Relaxed crystal structures

CsKNaSb (P-3m1), relaxed in HSEsol:
{"group": "P-3m1", "cell": {"a": 5.644, "c": 11.669}, "sites": [["Cs", "2d", "1/3", "2/3", 0.0939], ["K", "2d", "1/3", "2/3", 0.4191], ["Na", "2c", 0, 0, 0.2785], ["Sb", "2d", "1/3", "2/3", 0.7314]]}

K2AgSb (Cmcm), relaxed in HSEsol:
{"group": "Cmcm", "cell": {"a": 10.432, "b": 8.254, "c": 6.237}, "sites": [["K", "8g", 0.1713, 0.6473, 0.25], ["Ag", "4a", 0, 0, 0], ["Sb", "4c", 0, 0.2631, 0.25]]}

Cs2CuSb (Cmcm), relaxed in HSEsol:
{"group": "Cmcm", "cell": {"a": 11.59, "b": 7.829, "c": 6.859}, "sites": [["Cs", "8g", 0.1638, 0.6713, 0.25], ["Cu", "4a", 0, 0, 0], ["Sb", "4c", 0, 0.2299, 0.25]]}

Rb2CuSb (Cmcm), relaxed in HSEsol:
{"group": "Cmcm", "cell": {"a": 10.953, "b": 7.896, "c": 6.514}, "sites": [["Rb", "8g", 0.1653, 0.6611, 0.25], ["Cu", "4a", 0, 0, 0], ["Sb", "4c", 0, 0.2384, 0.25]]}

Rb2AuSb (Cmcm), relaxed in HSEsol:
{"group": "Cmcm", "cell": {"a": 10.921, "b": 7.925, "c": 6.772}, "sites": [["Rb", "8g", 0.1676, 0.6686, 0.25], ["Au", "4a", 0, 0, 0], ["Sb", "4c", 0, 0.2546, 0.25]]}

Rb3Au3Sb2 (R-3m), relaxed in HSEsol:
{"group": "R-3m", "cell": {"a": 6.445, "c": 21.761}, "sites": [["Rb", "6c", 0, 0, 0.0819], ["Rb", "3b", 0, 0, 0.5], ["Au", "9e", 0.5, 0, 0], ["Sb", "6c", 0, 0, 0.247]]}

Cs3Au3Sb2 (R-3m), relaxed in HSEsol:
{"group": "R-3m", "cell": {"a": 6.709, "c": 22.156}, "sites": [["Cs", "6c", 0, 0, 0.0832], ["Cs", "3b", 0, 0, 0.5], ["Au", "9e", 0.5, 0, 0], ["Sb", "6c", 0, 0, 0.2526]]}

K2BaSbH (P4/mmm), relaxed in HSEsol:
{"group": "P4/mmm", "cell": {"a": 5.164, "c": 5.685}, "sites": [["H", "1a", 0, 0, 0], ["Ba", "1b", 0, 0, 0.5], ["K", "2f", 0, 0.5, 0], ["Sb", "1d", 0.5, 0.5, 0.5]]}

Rb2CuSb (Cmme), relaxed in HSEsol:
{"group": "Cmme", "cell": {"a": 11.332, "b": 6.921, "c": 7.367}, "sites": [["Rb", "8n", 0.1628, 0.25, 0.7235], ["Cu", "4c", 0, 0, 0], ["Sb", "4g", 0, 0.25, 0.244]]}

Rb2CuSb (C2/m), relaxed in HSEsol:
{"group": "C2/m", "cell": {"a": 14.547, "b": 14.038, "c": 6.671, "beta": 121.23}, "sites": [["Rb", "4i", 0.1008, 0, 0.4095], ["Rb", "4i", 0.5754, 0, 0.2978], ["Rb", "8j", 0.3328, 0.2475, 0.3189], ["Cu", "8j", 0.1279, 0.0989, 0.0092], ["Sb", "4i", 0.2785, 0, 0.0477], ["Sb", "4g", 0, 0.2209, 0]]}
